Relaxed structures from a DFT study of interstitial Ge at the 90° Shockley partial in Ge (Fd-3m)

They can include metastable forms and reference structures, such as a clean host or a free molecule. Learned potentials proposed many of the starting structures, and made any amorphous part.

The defect in the dipole's cell (Ge577, charge -1, net moment 1 μB), relaxed in r2SCAN:
577
Lattice="19.6782 -19.7375 0.0104 21.9969 19.7375 -0.0297 0 0 16.0607" pbc="T T T"
Ge 20.513 -16.855 0.018
Ge 22.792 -16.016 0.015
Ge 15.738 -13.572 0.016
Ge 22.702 -13.557 0.01
Ge 18.055 -12.741 0.016
Ge 24.98 -12.689 0.006
Ge 11.007 -10.302 0.022
Ge 18.023 -10.273 0.011
Ge 24.955 -10.246 0.001
Ge 20.344 -9.453 0.008
Ge 20.373 -6.991 0.008
Ge 15.731 -6.162 0.003
Ge 22.695 -6.167 0.003
Ge 29.592 -6.171 0.006
Ge 8.614 -6.146 0.01
Ge 8.531 -3.669 -0.002
Ge 15.832 -3.693 0.003
Ge 22.795 -3.706 0.008
Ge 29.638 -3.72 0.02
Ge 3.835 -2.878 0.02
Ge 18.205 -2.885 0.001
Ge 25.122 -2.883 -0.002
Ge 31.922 -2.825 0.019
Ge 18.516 -0.432 0.007
Ge 25.389 -0.424 0.001
Ge 1.162 0.418 0.04
Ge 20.848 0.414 -0.007
Ge 28.161 2.838 -0.006
Ge 35.525 2.795 0.013
Ge 7.675 2.919 -0.006
Ge 21.148 2.866 0.003
Ge 14.357 3.017 0.013
Ge 23.495 3.699 0.006
Ge 37.825 3.697 0.002
Ge 16.66 3.76 0
Ge 30.635 6.106 0.029
Ge 16.723 6.196 -0.003
Ge 23.61 6.161 0
Ge 32.998 6.93 -0.004
Ge 19.028 7.005 -0.006
Ge 25.953 6.973 0.006
Ge 25.984 9.443 -0.001
Ge 19.05 9.453 -0.009
Ge 14.462 10.262 0.001
Ge 21.354 10.281 -0.011
Ge 28.318 10.256 0.007
Ge 14.435 12.696 0.02
Ge 21.319 12.738 -0.016
Ge 28.292 12.735 -0.006
Ge 23.624 13.563 -0.013
Ge 23.529 16.023 -0.016
Ge 18.903 16.833 -0.022
Ge 3.518 -0.412 0.088
Ge 7.953 0.449 0.072
Ge 30.584 3.612 0.069
Ge 13.919 0.64 0.273
Ge 32.642 -0.594 1.002
Ge 11.602 0.65 1.306
Ge 11.042 3.003 1.84
Ge 12.198 -6.084 1.945
Ge 12.233 -3.579 1.875
Ge 34.947 -0.64 1.852
Ge 8.72 7.071 1.934
Ge 17.057 -16.857 2.024
Ge 19.348 -16.015 2.027
Ge 19.241 -13.558 2.02
Ge 26.129 -13.525 1.997
Ge 14.506 -12.802 2.022
Ge 21.542 -12.732 2.015
Ge 14.502 -10.304 2.013
Ge 21.506 -10.275 2.011
Ge 28.382 -10.245 1.976
Ge 16.84 -9.468 2.021
Ge 30.695 -9.489 1.991
Ge 9.839 -9.436 2.029
Ge 23.809 -9.439 2.01
Ge 30.692 -7.07 1.994
Ge 16.873 -6.988 2.023
Ge 23.835 -6.988 2.009
Ge 9.845 -6.927 2.014
Ge 19.217 -6.175 2.018
Ge 26.145 -6.17 1.998
Ge 5.039 -3.689 2.033
Ge 19.319 -3.708 2.024
Ge 26.229 -3.717 2.004
Ge 35.239 -3.053 2.012
Ge 21.665 -2.879 2.015
Ge 28.542 -2.92 2.033
Ge 7.36 -2.827 2.044
Ge 14.676 -2.819 1.987
Ge 28.771 -0.458 1.991
Ge 21.913 -0.42 2.022
Ge 17.485 0.416 2.036
Ge 24.259 0.415 1.998
Ge 39.405 0.419 1.989
Ge 4.269 2.886 2.017
Ge 17.718 2.871 2.009
Ge 24.636 2.864 2.014
Ge 34.172 3.513 2.006
Ge 20.037 3.703 2.011
Ge 27.03 3.666 2.026
Ge 6.513 3.77 1.98
Ge 13.272 3.898 1.993
Ge 34.16 6.04 2
Ge 27.118 6.143 2.016
Ge 20.147 6.161 2.003
Ge 13.301 6.304 2.001
Ge 15.612 7.032 2.002
Ge 22.466 6.994 2.005
Ge 29.504 9.437 2.021
Ge 15.616 9.459 2.002
Ge 22.502 9.455 2
Ge 17.908 10.279 1.997
Ge 24.823 10.281 2.003
Ge 17.872 12.722 1.99
Ge 24.799 12.747 1.999
Ge 20.159 13.553 1.994
Ge 27.119 13.58 2.002
Ge 20.061 16.003 1.984
Ge 22.34 16.846 1.989
Ge 22.046 19.31 2.002
Ge 32.974 -6.253 2.059
Ge 32.933 -3.82 2.05
Ge 15.172 -0.387 2.082
Ge 4.683 0.435 2.096
Ge 31.694 2.774 2.125
Ge 29.482 6.939 2.051
Ge 7.094 -0.355 2.2
Ge 31.043 0.382 2.488
Ge 11.74 -0.357 3.608
Ge 11.131 -2.766 3.911
Ge 35.905 0.367 3.885
Ge 9.888 3.855 3.861
Ge 9.876 6.278 3.917
Ge 20.519 -16.853 4.035
Ge 22.796 -16.011 4.034
Ge 15.736 -13.583 4.024
Ge 22.695 -13.56 4.024
Ge 18.055 -12.749 4.025
Ge 24.981 -12.728 4.015
Ge 11.007 -10.306 4.03
Ge 18.025 -10.284 4.022
Ge 24.942 -10.284 4.013
Ge 20.346 -9.461 4.019
Ge 27.235 -9.465 3.992
Ge 13.336 -9.433 4.011
Ge 20.377 -7 4.019
Ge 27.237 -7.037 4.003
Ge 13.351 -6.928 3.987
Ge 29.547 -6.304 3.998
Ge 22.697 -6.168 4.015
Ge 8.684 -6.055 4.033
Ge 15.711 -6.134 4.028
Ge 29.571 -3.898 4.015
Ge 36.355 -3.799 4.036
Ge 15.783 -3.652 4.036
Ge 22.796 -3.711 4.015
Ge 8.673 -3.535 4.025
Ge 3.807 -2.888 4.032
Ge 18.174 -2.868 4.032
Ge 25.118 -2.886 4.009
Ge 3.485 -0.423 4.042
Ge 25.339 -0.427 4.006
Ge 38.269 -0.436 3.964
Ge 1.158 0.422 4.022
Ge 27.663 0.37 3.985
Ge 35.508 2.823 3.988
Ge 14.292 2.907 3.979
Ge 21.151 2.871 4.021
Ge 7.624 3.015 4.015
Ge 16.608 3.7 4.01
Ge 23.498 3.706 4.017
Ge 37.824 3.688 3.993
Ge 16.705 6.149 4.002
Ge 23.615 6.172 4.013
Ge 33 6.922 4.016
Ge 19.011 6.981 4.008
Ge 25.958 6.992 4.016
Ge 12.164 7.071 4.007
Ge 19.041 9.433 4.002
Ge 12.158 9.489 4.008
Ge 25.999 9.469 4.011
Ge 14.472 10.243 4.012
Ge 21.344 10.268 4.008
Ge 28.337 10.305 4.018
Ge 14.456 12.667 4.026
Ge 21.312 12.725 4.003
Ge 28.338 12.798 4.008
Ge 16.735 13.504 4.017
Ge 23.613 13.553 4.004
Ge 23.511 16.011 3.998
Ge 18.917 16.838 3.995
Ge 31.805 -3.002 4.111
Ge 18.471 -0.413 4.096
Ge 14.033 0.445 4.063
Ge 20.829 0.418 4.054
Ge 28.159 2.809 4.054
Ge 30.64 6.093 4.087
Ge 30.602 3.592 4.158
Ge 8.057 0.628 4.303
Ge 31.197 -0.667 4.718
Ge 10.363 0.641 5.345
Ge 28.906 -0.65 5.807
Ge 34.962 -0.459 5.939
Ge 10.923 2.982 5.87
Ge 17.025 -16.867 6.041
Ge 19.326 -16.03 6.041
Ge 19.227 -13.57 6.037
Ge 26.126 -13.512 6.037
Ge 14.558 -12.745 6.031
Ge 21.531 -12.744 6.034
Ge 14.529 -10.267 6.016
Ge 21.494 -10.288 6.03
Ge 28.388 -10.26 5.994
Ge 23.797 -9.46 6.02
Ge 30.689 -9.465 6.024
Ge 9.838 -9.446 6.039
Ge 16.862 -9.45 6.027
Ge 16.891 -6.981 6.024
Ge 23.816 -7.013 6.023
Ge 30.685 -7.046 6.026
Ge 9.844 -6.94 6.036
Ge 32.99 -6.285 6.038
Ge 19.232 -6.171 6.025
Ge 26.121 -6.209 6.013
Ge 12.192 -6.094 6.012
Ge 26.177 -3.773 6.019
Ge 5.019 -3.71 6.031
Ge 19.337 -3.709 6.025
Ge 12.22 -3.591 5.986
Ge 28.48 -3.033 6.001
Ge 21.682 -2.877 6.023
Ge 35.18 -2.935 6.004
Ge 7.321 -2.824 6.021
Ge 21.964 -0.423 6.037
Ge 24.293 0.421 6.024
Ge 39.383 0.409 5.986
Ge 4.273 2.898 6.031
Ge 17.699 2.87 6.029
Ge 24.625 2.873 6.028
Ge 13.232 3.743 5.996
Ge 20.03 3.698 6.026
Ge 26.998 3.686 6.032
Ge 34.324 3.662 6.03
Ge 6.522 3.792 6.043
Ge 34.236 6.137 6.017
Ge 13.268 6.188 6
Ge 20.141 6.16 6.021
Ge 27.107 6.157 6.027
Ge 8.734 7.046 5.952
Ge 15.582 6.967 6.007
Ge 22.465 6.986 6.022
Ge 15.609 9.399 6.004
Ge 22.499 9.448 6.018
Ge 29.494 9.459 6.031
Ge 17.903 10.239 6.013
Ge 24.82 10.27 6.02
Ge 17.882 12.68 6.012
Ge 24.79 12.735 6.013
Ge 20.158 13.551 6.009
Ge 27.109 13.562 6.015
Ge 20.072 16.009 6.006
Ge 22.351 16.85 6.01
Ge 22.062 19.319 6.006
Ge 32.96 -3.865 6.059
Ge 14.629 -2.817 6.07
Ge 6.809 -0.385 6.13
Ge 4.508 0.431 6.073
Ge 17.304 0.427 6.105
Ge 31.999 2.798 6.121
Ge 29.459 6.975 6.055
Ge 14.882 -0.348 6.207
Ge 32.68 0.387 6.272
Ge 10.231 -0.39 7.622
Ge 10.852 -2.804 7.918
Ge 27.898 0.341 7.887
Ge 9.89 3.84 7.911
Ge 22.789 -16.019 8.047
Ge 15.736 -13.575 8.047
Ge 22.698 -13.561 8.041
Ge 18.054 -12.743 8.047
Ge 24.976 -12.695 8.036
Ge 11.01 -10.301 8.047
Ge 18.023 -10.275 8.041
Ge 24.949 -10.253 8.031
Ge 13.346 -9.459 8.027
Ge 20.344 -9.454 8.038
Ge 27.25 -9.437 8.003
Ge 13.378 -6.97 8.002
Ge 20.375 -6.991 8.038
Ge 27.271 -6.998 8.018
Ge 15.732 -6.162 8.034
Ge 22.699 -6.166 8.033
Ge 29.58 -6.206 8.033
Ge 8.614 -6.145 8.042
Ge 29.622 -3.766 8.031
Ge 36.332 -3.789 7.997
Ge 8.53 -3.669 8.03
Ge 15.832 -3.692 8.034
Ge 22.799 -3.704 8.034
Ge 18.204 -2.882 8.034
Ge 25.128 -2.879 8.023
Ge 18.516 -0.429 8.043
Ge 25.484 -0.431 7.967
Ge 38.326 -0.439 8.01
Ge 36.001 0.345 7.989
Ge 20.851 0.414 8.03
Ge 28.203 2.808 7.992
Ge 35.527 2.797 8.036
Ge 7.674 2.916 8.026
Ge 21.149 2.867 8.036
Ge 14.355 3.018 8.046
Ge 23.497 3.699 8.039
Ge 37.826 3.695 8.031
Ge 16.657 3.763 8.033
Ge 30.65 6.088 8.031
Ge 16.721 6.198 8.029
Ge 23.61 6.161 8.033
Ge 9.866 6.261 7.962
Ge 33.001 6.93 8.021
Ge 12.163 7.038 8.004
Ge 19.026 7.005 8.029
Ge 25.952 6.973 8.039
Ge 25.983 9.443 8.031
Ge 12.16 9.459 8.008
Ge 19.049 9.452 8.029
Ge 14.479 10.202 8.006
Ge 21.352 10.283 8.024
Ge 28.317 10.259 8.045
Ge 14.467 12.616 8.005
Ge 21.318 12.739 8.021
Ge 28.291 12.737 8.03
Ge 16.728 13.508 8
Ge 23.623 13.565 8.022
Ge 23.529 16.024 8.021
Ge 18.906 16.832 8.006
Ge 20.509 -16.857 8.052
Ge 31.942 -3.033 8.097
Ge 3.834 -2.877 8.055
Ge 3.51 -0.413 8.121
Ge 1.15 0.415 8.079
Ge 7.953 0.448 8.104
Ge 30.618 3.589 8.053
Ge 13.916 0.641 8.307
Ge 32.46 -0.657 8.461
Ge 11.601 0.65 9.339
Ge 34.676 -0.639 9.819
Ge 12.233 -3.58 9.906
Ge 11.041 3.003 9.873
Ge 26.125 -13.529 10.029
Ge 21.539 -12.733 10.046
Ge 14.502 -10.307 10.043
Ge 21.506 -10.276 10.042
Ge 28.375 -10.255 10.007
Ge 30.683 -9.495 10.028
Ge 23.809 -9.44 10.041
Ge 30.68 -7.077 10.033
Ge 23.838 -6.989 10.039
Ge 9.845 -6.931 10.044
Ge 33.006 -6.406 10.034
Ge 19.22 -6.174 10.048
Ge 26.148 -6.17 10.027
Ge 12.198 -6.086 9.975
Ge 33.007 -4.028 10.035
Ge 26.235 -3.718 10.028
Ge 35.205 -3.027 10.014
Ge 21.675 -2.878 10.042
Ge 28.55 -2.926 10.043
Ge 14.676 -2.819 10.018
Ge 28.787 -0.474 9.997
Ge 21.961 -0.422 10.034
Ge 24.334 0.401 9.992
Ge 39.37 0.409 10.037
Ge 4.267 2.885 10.048
Ge 17.716 2.877 10.044
Ge 24.658 2.855 10.034
Ge 34.167 3.512 10.022
Ge 27.056 3.641 10.03
Ge 20.037 3.703 10.043
Ge 6.51 3.767 10.012
Ge 13.27 3.899 10.026
Ge 34.159 6.037 10.023
Ge 27.132 6.123 10.033
Ge 20.146 6.16 10.036
Ge 13.299 6.304 10.036
Ge 15.611 7.031 10.038
Ge 22.466 6.993 10.037
Ge 8.715 7.063 9.965
Ge 29.511 9.415 10.047
Ge 15.615 9.457 10.04
Ge 22.501 9.455 10.034
Ge 17.904 10.284 10.033
Ge 24.823 10.279 10.035
Ge 17.864 12.729 10.03
Ge 24.798 12.746 10.032
Ge 20.152 13.559 10.027
Ge 27.118 13.58 10.036
Ge 20.053 16.009 10.022
Ge 22.333 16.847 10.023
Ge 22.022 19.309 10.038
Ge 17.047 -16.864 10.059
Ge 19.34 -16.019 10.059
Ge 19.237 -13.561 10.051
Ge 14.504 -12.805 10.052
Ge 16.841 -9.469 10.051
Ge 9.841 -9.442 10.057
Ge 16.876 -6.988 10.053
Ge 5.038 -3.689 10.067
Ge 19.326 -3.706 10.053
Ge 7.359 -2.827 10.076
Ge 15.172 -0.387 10.114
Ge 31.082 0.311 10.135
Ge 4.681 0.434 10.126
Ge 17.485 0.42 10.069
Ge 31.704 2.722 10.095
Ge 29.5 6.905 10.07
Ge 7.093 -0.355 10.231
Ge 11.74 -0.358 11.64
Ge 11.131 -2.767 11.941
Ge 32.413 -0.68 11.888
Ge 35.762 0.335 11.894
Ge 9.888 3.856 11.893
Ge 9.875 6.279 11.949
Ge 24.983 -12.721 12.046
Ge 24.949 -10.275 12.044
Ge 20.346 -9.462 12.05
Ge 13.337 -9.434 12.041
Ge 27.243 -9.448 12.022
Ge 20.38 -7 12.048
Ge 27.259 -7.015 12.033
Ge 13.352 -6.929 12.017
Ge 22.701 -6.167 12.046
Ge 29.563 -6.232 12.035
Ge 29.615 -3.804 12.045
Ge 22.806 -3.709 12.044
Ge 31.918 -3.068 11.97
Ge 25.131 -2.887 12.04
Ge 25.376 -0.43 12.03
Ge 38.195 -0.422 12.01
Ge 1.155 0.422 12.048
Ge 27.705 0.387 12.003
Ge 35.476 2.812 12.013
Ge 14.292 2.907 12.01
Ge 21.161 2.867 12.046
Ge 7.624 3.016 12.046
Ge 16.605 3.708 12.046
Ge 23.51 3.697 12.038
Ge 37.801 3.673 12.024
Ge 16.7 6.161 12.044
Ge 23.622 6.164 12.038
Ge 33.004 6.918 12.041
Ge 19.009 6.983 12.04
Ge 25.968 6.978 12.036
Ge 12.162 7.076 12.04
Ge 19.037 9.435 12.035
Ge 12.156 9.495 12.043
Ge 26.004 9.457 12.036
Ge 21.341 10.27 12.04
Ge 28.344 10.29 12.043
Ge 21.307 12.727 12.034
Ge 28.341 12.788 12.036
Ge 16.717 13.541 12.044
Ge 23.61 13.553 12.035
Ge 23.506 16.011 12.03
Ge 18.904 16.861 12.025
Ge 20.516 -16.852 12.065
Ge 22.794 -16.009 12.064
Ge 15.729 -13.593 12.055
Ge 22.696 -13.557 12.054
Ge 18.049 -12.754 12.056
Ge 11.008 -10.31 12.059
Ge 18.024 -10.287 12.053
Ge 8.685 -6.06 12.063
Ge 15.713 -6.134 12.058
Ge 15.787 -3.652 12.065
Ge 36.328 -3.748 12.058
Ge 8.673 -3.538 12.055
Ge 3.803 -2.888 12.063
Ge 18.18 -2.868 12.06
Ge 3.481 -0.423 12.07
Ge 18.489 -0.414 12.118
Ge 14.033 0.444 12.093
Ge 20.857 0.413 12.068
Ge 28.176 2.816 12.08
Ge 30.66 6.045 12.108
Ge 14.472 10.245 12.057
Ge 14.451 12.665 12.075
Ge 30.63 3.523 12.168
Ge 8.059 0.629 12.332
Ge 10.364 0.642 13.375
Ge 31.053 -0.688 13.892
Ge 10.924 2.984 13.901
Ge 14.534 -10.259 14.048
Ge 28.389 -10.252 14.024
Ge 26.121 -6.211 14.044
Ge 12.192 -6.096 14.041
Ge 12.221 -3.592 14.016
Ge 35.157 -2.905 14.049
Ge 28.679 -0.577 14.013
Ge 34.786 -0.439 14.004
Ge 24.304 0.418 14.048
Ge 39.387 0.407 13.999
Ge 13.233 3.745 14.026
Ge 13.269 6.19 14.031
Ge 20.144 6.157 14.047
Ge 34.244 6.16 14.048
Ge 22.469 6.982 14.047
Ge 8.735 7.053 13.983
Ge 22.501 9.445 14.044
Ge 17.898 10.25 14.041
Ge 24.823 10.264 14.044
Ge 17.869 12.693 14.032
Ge 24.792 12.731 14.039
Ge 20.15 13.556 14.039
Ge 27.11 13.559 14.041
Ge 20.059 16.013 14.031
Ge 22.342 16.851 14.039
Ge 22.065 19.32 14.032
Ge 17.02 -16.871 14.07
Ge 19.321 -16.031 14.071
Ge 19.227 -13.571 14.067
Ge 26.127 -13.508 14.067
Ge 14.565 -12.733 14.062
Ge 21.53 -12.744 14.064
Ge 21.494 -10.288 14.061
Ge 9.839 -9.452 14.069
Ge 23.797 -9.46 14.051
Ge 16.866 -9.445 14.057
Ge 30.685 -9.447 14.054
Ge 16.894 -6.977 14.054
Ge 23.816 -7.014 14.055
Ge 30.682 -7.023 14.057
Ge 9.845 -6.944 14.066
Ge 19.235 -6.169 14.054
Ge 32.977 -6.245 14.085
Ge 26.182 -3.781 14.052
Ge 32.941 -3.819 14.063
Ge 5.02 -3.712 14.058
Ge 19.342 -3.708 14.053
Ge 28.475 -3.002 14.052
Ge 21.688 -2.877 14.052
Ge 7.321 -2.824 14.05
Ge 14.631 -2.818 14.098
Ge 21.973 -0.424 14.062
Ge 4.51 0.432 14.099
Ge 17.313 0.425 14.127
Ge 4.275 2.9 14.06
Ge 17.703 2.868 14.056
Ge 24.627 2.871 14.057
Ge 20.035 3.695 14.05
Ge 26.998 3.684 14.058
Ge 34.34 3.692 14.063
Ge 6.523 3.795 14.073
Ge 27.11 6.153 14.056
Ge 29.47 6.949 14.075
Ge 15.577 6.987 14.051
Ge 15.598 9.426 14.06
Ge 29.5 9.44 14.056
Ge 6.811 -0.385 14.158
Ge 14.888 -0.349 14.233
Ge 32 2.875 14.224
Ge 32.705 0.613 14.96
Ge 10.23 -0.39 15.651
Ge 10.853 -2.804 15.947
Ge 9.891 3.845 15.941
Ge 27.256 -9.424 16.034
Ge 13.377 -6.969 16.033
Ge 36.325 -3.789 16.025
Ge 38.36 -0.437 16.029
Ge 27.738 0.394 16.032
Ge 36.047 0.351 15.961
Ge 9.868 6.267 15.991
Ge 12.166 7.044 16.031
Ge 12.161 9.467 16.032
Ge 16.724 13.513 16.03
Ge 13.345 -9.458 16.057
Ge 27.282 -6.982 16.05
